Relaxed structures: amorphous Nb48Hf26Y20Zr6 oxide

A learned potential made each cell by melting and quenching, and DFT then relaxed it at 0 K.

A cell of the glass, with its volume free (Hf8Nb15O68Y7Zr2), relaxed in r2SCAN+rVV10:
100
Lattice="10.8896 0 0 0 10.8896 0 0 0 10.8896" pbc="T T T"
O 3.008 3.469 0.155
Zr 6.564 10.598 0.334
O 10.574 10.772 0.309
O 8.138 5.258 0.429
Nb 3.821 1.831 0.598
Hf 2.749 9.734 0.593
O 0.2 4.832 0.688
O 8.045 1.044 0.8
O 5.48 4.649 0.887
O 2.574 6.536 0.897
O 4.563 10.563 1.178
O 9.377 7.803 1.291
Hf 4.807 6.719 1.442
Zr 1.988 4.628 1.534
O 2.224 1.033 1.667
O 6.237 8.479 1.651
Y 9.391 4.154 1.961
O 10.161 2.014 2.081
Nb 0.34 0.459 2.186
O 3.716 8.349 2.173
O 1.413 9.487 2.186
O 4.5 2.175 2.322
Nb 7.905 7.445 2.508
O 3.776 5.381 2.747
O 6.641 10.837 2.691
O 7.612 3.057 2.777
O 6.264 6.277 2.793
Hf 8.242 1.185 2.927
Nb 1.771 7.627 2.905
O 9.704 10.489 2.919
Nb 5.18 9.64 3.014
Y 5.712 4.096 3.063
O 1.015 5.85 3.066
O 1.929 3.385 3.155
O 8.889 5.932 3.209
Hf 2.937 1.706 3.699
O 3.659 10.621 3.691
O 0.144 8.014 3.804
O 8.172 8.417 3.927
O 1.032 0.836 3.96
O 4.204 3.281 4.536
O 10.279 4.186 4.466
O 2.719 7.346 4.46
O 9.171 1.47 4.726
Y 2.605 4.903 4.727
Hf 10.195 6.33 4.736
O 5.24 9.002 4.718
Y 10.42 10.113 5.016
O 6.449 1.121 5.203
O 1.64 9.507 5.59
O 3.633 1.214 5.674
Nb 10.234 2.749 5.687
O 6.493 3.924 5.664
Hf 3.637 9.973 5.741
Nb 5.33 2.327 5.904
O 1.016 5.984 5.871
O 10.436 8.014 6.149
O 8.732 6.218 6.252
O 1.204 3.01 6.386
Nb 1.658 7.755 6.393
O 8.795 9.886 6.424
O 0.004 0.856 6.56
O 3.557 4.62 6.774
O 3.473 8.123 6.818
O 9.184 3.498 6.947
Nb 7.405 5.08 6.937
O 5.004 10.168 7.193
O 6.121 6.26 7.278
Y 7.125 10.822 7.344
Nb 9.182 8.401 7.626
Nb 1.376 1.491 7.682
O 5.641 1.807 7.678
O 2.546 10.866 7.67
O 7.368 8.527 7.981
O 1.185 7.771 8.159
O 3.065 2.428 8.416
Y 5.152 8.052 8.425
Nb 3.394 4.421 8.551
Hf 4.287 0.6 8.679
O 7.868 4.795 8.772
O 9.974 9.622 8.777
O 8.272 0.997 8.888
O 3.74 6.319 8.935
O 5.212 4.199 9.125
O 0.276 1.716 9.158
O 1.54 5.09 9.174
O 9.654 7.183 9.371
O 5.742 10.182 9.445
Y 10.064 4.9 9.613
Hf 2.086 7.041 9.785
O 3.518 8.552 10.092
Nb 9.452 1.285 10.214
O 2.946 0.46 10.258
Nb 6.536 5.121 10.291
O 5.33 1.595 10.441
O 5.865 6.849 10.436
O 9.352 3.073 10.568
Nb 9.912 8.737 10.607
O 8.178 9.524 10.701
O 0.978 8.513 10.781

A cell of the glass, with its volume free (Hf8Nb16O69Y6Zr2), relaxed in r2SCAN+rVV10:
101
Lattice="10.939 0 0 0 10.939 0 0 0 10.939" pbc="T T T"
Y 2.425 9.89 0.164
O 6.984 0.499 0.289
O 4.819 10.17 0.405
Y 5.907 8.039 0.48
O 1.901 5.824 0.735
Nb 8.242 5.691 0.8
O 9.399 1.181 1.075
Hf 5.3 0.899 1.471
O 4.633 6.462 1.535
O 0.7 10.434 1.458
Hf 9.631 10.019 1.668
O 1.403 3.135 1.844
O 9.52 4.921 1.854
O 3.277 0.854 1.954
Nb 2.803 6.918 1.954
O 6.997 6.561 2.066
O 7.693 9.163 2.133
O 10.285 8.149 2.306
O 2.514 8.759 2.262
O 4.205 3.593 2.463
O 6.926 3.944 2.745
Nb 2.774 2.495 2.849
Hf 5.454 5.309 2.989
O 1.269 6.368 3.077
Y 10.655 3.544 3.151
O 6.105 1.294 3.272
Hf 1.366 10.231 3.36
O 10.169 10.429 3.61
O 8.834 2.088 3.747
Nb 7.282 8.145 3.674
O 5.377 8.733 3.703
O 3.608 6.015 3.769
O 1.066 1.353 3.882
Nb 10.793 7.251 3.853
Nb 7.098 2.674 4.067
O 8.756 6.992 4.179
O 3.141 10.35 4.315
O 1.875 3.827 4.444
O 10.415 5.265 4.447
O 6.256 6.434 4.496
O 3.362 1.919 4.736
O 0.94 8.659 4.672
O 7.778 9.406 4.905
Hf 9.91 0.821 5.031
O 5.205 4.122 4.988
Nb 4.459 9.502 5.2
O 7.937 4.284 5.379
Nb 3.118 5.085 5.408
O 10.574 2.699 5.505
Nb 1.574 2.223 5.849
O 6.619 2.18 5.892
Nb 9.255 5.725 5.88
O 10.439 7.209 6.019
O 5.212 0.046 6.054
O 1.837 6.1 6.082
O 0.57 0.406 6.202
Nb 6.228 5.41 6.238
Hf 4.633 1.968 6.287
O 3.246 8.548 6.312
O 8.59 0.589 6.472
O 3.111 3.566 6.712
O 4.518 6.038 6.675
O 7.691 6.534 6.69
O 5.818 8.584 6.712
Zr 1.259 7.935 6.9
Hf 7.651 9.733 6.935
O 2.696 1.141 7.1
Y 8.311 2.692 7.311
O 9.652 4.605 7.435
O 9.103 8.786 7.643
O 0.813 2.607 7.801
O 6.581 4.218 7.757
Nb 4.547 8.127 8.093
Nb 0.882 0.474 8.23
O 1.044 9.542 8.178
O 4.863 1.99 8.334
O 2.797 7.274 8.384
O 0.373 6.779 8.476
O 7.05 10.328 8.748
O 10.064 0.662 8.829
O 4.222 9.813 8.819
Y 2.783 2.93 8.978
Nb 10.533 4.428 9.141
O 7.352 1.968 9.199
O 5.625 7.387 9.341
Zr 5.569 0.367 9.498
O 4.178 4.461 9.54
O 1.411 4.659 9.527
Y 9.672 8.045 9.532
Hf 5.857 3.593 9.603
O 2.007 0.81 9.727
O 9.674 2.956 9.775
Nb 1.782 6.75 9.98
O 9.706 5.698 10.225
Nb 8.726 0.94 10.335
O 0.753 8.182 10.598
O 9.23 9.981 10.624
O 7.997 7.41 10.848
O 5.01 2.077 10.85
O 7.065 4.534 10.91
O 3.245 7.795 10.915

A cell of the glass, with its volume free (Hf9Nb16O71Y6Zr2), relaxed in r2SCAN+rVV10:
104
Lattice="11.293 0 0 0 11.293 0 0 0 11.293" pbc="T T T"
O 6.852 5.06 0.026
O 0.676 8.904 0.248
Y 5.319 11.013 0.303
O 3.132 1.528 0.604
O 9.102 7.431 0.597
O 3.403 4.514 0.835
O 3.722 7.878 0.876
O 11.003 1.814 1.226
Y 1.349 5.284 1.238
O 6.522 9.164 1.228
O 9.433 10.046 1.199
O 5.492 3.234 1.449
O 6.712 0.56 1.764
Y 8.896 0.862 1.817
Nb 3.691 2.897 1.781
O 7.964 3.232 1.784
Nb 10.933 8.929 1.806
O 5.494 6.192 1.973
O 0.304 7.045 2.108
O 10.751 4.52 2.308
Nb 6.812 4.716 2.323
Zr 4.927 8.162 2.366
O 4.633 10.389 2.383
O 1.963 3.534 2.638
O 8.146 5.926 2.686
O 0.683 10.011 2.779
Hf 0.036 2.692 2.968
Hf 10.012 6.255 3.124
Nb 6.189 10.898 3.393
O 9.772 8.25 3.454
O 9.665 1.808 3.688
O 4.015 2.548 3.748
O 8.169 10.984 3.724
O 3.571 7.978 3.839
O 6.386 4.135 4
O 1.289 1.419 4.09
O 5.896 9.084 4.314
O 5.805 0.924 4.522
O 0.572 3.96 4.737
Y 1.421 10.645 4.717
Hf 2.304 2.957 4.946
O 10.135 5.904 5.087
O 10.457 10.725 5.09
Nb 9.116 0.633 5.23
O 3.584 10.509 5.157
Hf 5.561 2.807 5.272
Nb 4.187 8.826 5.419
Y 8.933 8.67 5.485
O 3.796 4.06 5.781
O 7.673 6.846 5.756
O 7.657 2.057 5.95
Nb 10.579 4.4 6.11
O 1.991 8.73 6.122
O 10.264 2.339 6.169
O 4.047 6.842 6.179
O 7.997 10.531 6.17
O 6.061 4.399 6.639
O 1.682 2.431 6.773
O 8.716 4.235 6.753
O 4.953 1.92 7.005
O 0.899 11.017 7.01
Nb 7.408 5.696 7.101
O 10.532 8.695 7.05
Nb 4.225 5.356 7.178
O 4.978 9.051 7.25
O 9.471 0.557 7.535
O 0.153 5.065 7.518
Nb 0.934 9.122 7.571
Hf 0.241 1.476 7.654
Nb 8.43 2.354 7.684
O 7.57 8.716 7.771
O 5.811 6.411 8.113
O 2.725 5.374 8.212
Nb 8.035 10.508 8.241
O 7.107 0.921 8.327
O 8.456 6.067 8.597
O 10.111 2.748 8.664
Nb 5.334 2.289 8.774
O 1.364 7.738 8.843
Nb 5.842 8.35 8.76
O 7.255 3.277 8.92
O 4.704 3.971 9.071
O 3.729 1.043 9.204
O 1.817 10.138 9.247
Hf 1 5.733 9.304
O 0.759 1.364 9.707
O 4.286 7.905 9.707
O 9.071 10.015 9.683
O 6.447 9.985 9.771
O 10.516 6.363 10.05
Nb 2.405 0.42 10.239
O 7.149 7.484 10.229
Nb 8.732 6.078 10.485
O 5.852 1.684 10.574
Hf 2.395 8.478 10.599
Zr 10.58 2.701 10.703
O 0.698 4.188 10.665
O 9.154 4.215 10.822
O 2.195 6.415 10.815
O 8.777 1.643 10.996
Y 4.693 5.985 11.106
Hf 7.309 3.039 11.156
O 3.245 10.318 11.226
Hf 8.059 9.032 11.262

A cell of the glass, with its volume free (Hf8Nb15O68Y7Zr2), relaxed in r2SCAN+rVV10:
100
Lattice="11.0817 0 0 0 11.0817 0 0 0 11.0817" pbc="T T T"
O 1.225 10.346 0.05
Zr 9.948 6.797 0.142
O 3.4 6.615 0.491
O 8.058 8.3 0.679
O 8.277 5.819 0.822
O 1.107 2.869 0.882
O 10.026 0.177 1.03
Nb 0.756 0.951 0.99
Hf 7.594 3.896 0.998
O 5.882 5.289 0.978
Y 3.182 9.555 1.02
Nb 6.664 7.142 1.146
Nb 6.439 0.798 1.379
O 8.252 1.884 1.409
O 10.668 8.068 1.644
O 4.916 10.858 1.656
O 11.077 5.482 1.756
O 2.338 0.392 1.889
O 5.937 2.602 1.883
O 3.372 4.392 1.901
O 5.13 8.031 2.059
O 2.124 8.057 2.534
Hf 3.567 6.474 2.552
O 7.286 10.842 2.704
Zr 1.36 3.811 2.755
O 8.491 4.151 2.817
O 0.254 1.41 2.897
Nb 0.389 6.969 2.882
Y 9.45 0.064 3.216
O 7.134 6.722 3.154
O 1.871 5.681 3.442
O 2.673 2.534 3.518
Y 4.743 3.335 3.626
O 4.919 5.529 3.78
Y 5.555 10.006 3.762
O 3.314 10.173 3.843
Hf 1.955 0.68 3.919
O 9.852 6.586 3.939
Nb 8.352 5.553 3.997
O 8.554 1.653 4.342
O 3.728 7.465 4.521
O 0.633 10.305 4.532
O 5.225 1.053 4.657
O 0.514 3.658 4.749
O 6.718 3.838 4.716
O 8.992 9.658 4.737
O 0.706 7.778 4.794
Nb 2.392 8.727 4.757
Nb 5.638 6.709 5.16
O 5.932 8.499 5.225
Nb 7.976 2.815 5.556
O 9.151 4.434 5.646
O 7.48 6.263 5.672
O 2.613 1.014 5.811
O 4.083 3.29 5.834
Hf 10.467 9.113 5.753
Nb 4.336 1.437 6.267
O 2.547 9.244 6.446
Nb 10.973 3.547 6.486
O 9.762 2.092 6.711
O 4.92 6.053 6.75
O 7.105 1.663 6.853
O 10.064 7.493 7.019
O 10.377 10.465 7.283
O 4.529 10.975 7.439
Hf 8.633 5.997 7.462
O 1.29 3.158 7.617
O 1.879 5.983 7.553
O 7.559 10.136 7.639
Nb 8.715 0.38 7.667
O 7.352 4.328 7.728
Y 3.322 4.407 7.668
O 10.393 4.883 7.845
O 7.08 7.438 7.865
O 4.852 2.492 8.091
O 4.132 8.131 8.306
Hf 0.476 6.935 8.43
Nb 3.206 9.973 8.382
O 1.829 0.117 8.537
Nb 6.583 2.91 8.618
Nb 5.426 6.953 8.591
O 1.453 8.685 8.714
O 8.213 1.813 8.978
O 4.91 5.215 9.211
O 8.85 6.534 9.378
Hf 0.245 10.214 9.382
Y 8.045 8.765 9.539
O 9.276 10.802 9.48
Y 0.537 3.683 9.842
O 2.681 3.999 9.875
O 10.292 8.455 9.902
O 3.827 9.976 10.11
O 11.006 1.411 10.18
O 0.356 5.9 10.171
O 6.45 3.193 10.43
O 6.068 7.532 10.36
O 7.222 0.283 10.845
Nb 9.038 1.395 10.796
O 9.26 3.332 10.8
Hf 4.007 4.846 11.074

A cell of the glass, with its volume free (Hf9Nb16O71Y6Zr2), relaxed in r2SCAN+rVV10:
104
Lattice="11.1236 0 0 0 11.1236 0 0 0 11.1236" pbc="T T T"
O 7.167 2.976 0.14
O 1.351 5.283 0.206
O 2.618 0.001 0.412
O 1.325 2.501 0.54
O 5.414 6.42 0.681
O 3.38 8.736 0.672
Nb 5.609 2.016 0.769
O 9.007 7.47 0.762
Hf 10.494 9.115 0.808
O 8.603 10.089 0.854
Hf 1.948 7.08 0.995
O 7.914 5.266 1.156
O 9.558 1.86 1.296
Nb 1.034 0.853 1.484
Nb 8.371 3.227 1.646
Hf 0.706 4.11 1.704
Nb 7.28 8.725 1.738
O 5.223 3.511 1.998
O 1.134 8.861 1.968
Nb 3.681 10.198 2.047
O 10.758 10.815 2.133
Hf 6.077 5.305 2.219
O 0.185 6.287 2.17
O 5.43 9.083 2.153
O 4.956 0.655 2.266
O 9.922 4.272 2.325
O 7.308 1.75 2.553
Zr 8.885 0.328 2.655
Hf 9.219 6.236 2.713
O 2.407 0.544 2.75
O 0.581 2.249 2.893
O 2.547 7.066 2.912
O 7.259 7.144 2.871
O 9.855 8.326 2.855
O 2.282 4.397 2.951
O 7.602 9.954 3.092
O 7.633 4.308 3.314
O 4.866 6.128 3.543
Zr 0.544 7.859 3.647
O 3.464 9.53 3.684
Nb 5.685 0.996 4.166
Y 2.38 2.458 4.174
Nb 3.123 5.726 4.208
O 9.401 0.902 4.414
Y 5.266 8.326 4.401
O 9.882 6.225 4.618
O 6.004 10.548 4.862
O 4.005 1.178 4.954
O 1.307 6.242 4.965
O 6.538 2.37 5.176
O 9.532 3.722 5.315
O 3.49 4.182 5.329
O 1.123 8.855 5.307
O 6.745 5.553 5.418
Hf 10.646 1.9 5.52
O 0.862 3.633 5.483
Nb 7.58 3.939 5.45
O 3.597 7.197 5.456
O 1.341 0.987 5.588
Nb 10.928 5.164 5.926
O 5.858 8.31 6.489
Nb 2.031 7.817 6.555
Hf 2.89 0.33 6.735
O 3.294 9.385 6.778
O 0.036 7.033 6.958
O 9.931 1.465 7.245
O 7.804 4.019 7.297
O 2.343 5.891 7.27
O 8.421 7.672 7.324
O 4.839 0.124 7.379
Nb 3.35 4.186 7.392
O 10.525 9.875 7.373
O 3.101 2.233 7.464
Y 6.637 6.249 7.5
O 10.644 4.627 7.694
O 5.003 4.683 7.78
Nb 5.168 9.488 7.793
Nb 9.959 8.213 8.009
O 1.653 8.281 8.422
O 6.881 9.938 8.58
O 1.84 11.103 8.576
Hf 10.607 0.177 8.849
Y 9.345 3.059 8.77
O 5.348 7.471 8.831
O 2.409 4.125 9.052
Y 1.181 5.981 9.188
O 0.114 2.018 9.308
O 10.152 6.768 9.444
O 8.749 0.839 9.546
O 7.465 5.769 9.502
O 4.11 9.489 9.504
Y 2.266 2.062 9.668
O 9.505 9.393 9.69
Hf 2.131 9.596 10.027
Nb 7.705 10.493 10.145
O 3.119 6.847 10.318
Nb 8.859 5.93 10.577
Nb 4.796 7.697 10.566
O 4.308 2.222 10.715
O 9.679 4.251 10.667
O 0.8 8.107 10.785
O 0.322 10.711 10.79
O 6.614 8.783 11
O 6.445 0.395 11.065

A cell of the glass, with its volume free (Hf8Nb15O68Y7Zr2), relaxed in r2SCAN+rVV10:
100
Lattice="10.9118 0 0 0 10.9118 0 0 0 10.9118" pbc="T T T"
O 7.428 6.313 0.122
O 1.724 0.152 0.197
Y 5.981 8.303 0.198
O 7.739 1.315 0.331
Nb 9.211 2.578 0.397
O 4.839 6.366 0.444
O 0.47 2.693 0.481
O 5.549 3.758 0.626
Hf 9.364 6.1 0.557
Nb 3.522 0.134 0.675
O 7.649 9.646 0.653
Nb 9.59 9.372 0.96
O 2.453 7.4 1.145
O 5.439 0.848 1.209
Nb 1.209 4.259 1.317
O 3.013 4.614 1.327
O 8.946 4.11 1.543
O 0.155 5.656 1.731
O 3.88 9.487 1.802
Hf 0.801 1.063 1.885
O 9.675 1.483 1.901
O 2.937 1.253 2.132
Hf 4.919 4.991 2.117
Nb 7.439 0.291 2.162
O 8.978 7.459 2.205
O 0.228 9.963 2.182
O 6.106 7.803 2.376
O 8.759 10.096 2.78
O 7.193 2.09 2.943
O 1.074 3.087 2.898
Nb 3.226 8.097 2.996
O 6.74 5.322 3.087
O 3.788 6.266 3.309
Nb 7.52 7.163 3.342
Y 4.809 1.577 3.371
O 6.192 10.602 3.385
O 4.562 3.727 3.583
O 1.49 8.287 3.605
Hf 8.003 3.798 3.694
O 0.901 0.709 3.951
Nb 0.313 9.76 4.211
O 9.674 2.909 4.424
O 8.885 5.653 4.498
O 4.011 8.591 4.55
Nb 0.665 3.138 4.815
O 7.427 8.223 4.812
O 3.94 0.421 4.95
O 0.71 5.004 4.976
Y 3.754 5.067 5.209
O 9.639 10.296 5.206
O 2.504 2.876 5.3
O 10.456 8.007 5.261
O 7.086 3.255 5.361
Y 5.694 9.657 5.412
O 1.547 9.912 5.661
Nb 10.178 6.239 5.818
Y 8.948 1.37 5.912
O 6.531 0.798 5.954
Zr 2.423 0.89 6.066
O 5.462 6.636 6.197
O 0.342 1.814 6.274
O 4.862 3.805 6.517
Nb 6.149 2.363 6.9
Hf 9.285 9.151 6.895
O 8.835 6.956 7.038
O 10.205 4.469 7.126
O 2.747 5.078 7.217
O 0.73 6.655 7.18
O 7.216 8.908 7.284
O 4.344 9.541 7.282
O 4.058 1.664 7.369
Nb 6.74 7.051 7.411
Y 1.965 8.58 7.448
O 9.198 0.093 7.642
O 7.914 2.469 7.576
O 0.001 9.188 8.049
Nb 3.631 3.626 8.139
O 2.257 10.905 8.068
O 7.216 5.241 8.17
Zr 0.883 5.009 8.35
O 1.859 3.126 8.527
Hf 8.785 3.996 8.532
Nb 4.336 10.872 8.566
O 6.056 0.732 8.715
O 5.568 3.233 8.798
Y 0.089 0.438 8.851
O 5.872 7.184 9.076
O 2.718 7.502 9.196
O 9.825 2.417 9.469
O 4.018 4.941 9.491
O 9.95 5.204 9.721
Hf 6.093 5.143 9.971
O 3.955 1.426 10.124
O 7.645 3.589 10.21
O 4.431 9.784 10.161
O 1.462 5.219 10.329
Hf 5.993 2.025 10.466
Nb 2.961 6.417 10.624
O 10.064 10.698 10.731
O 10.035 7.896 10.837
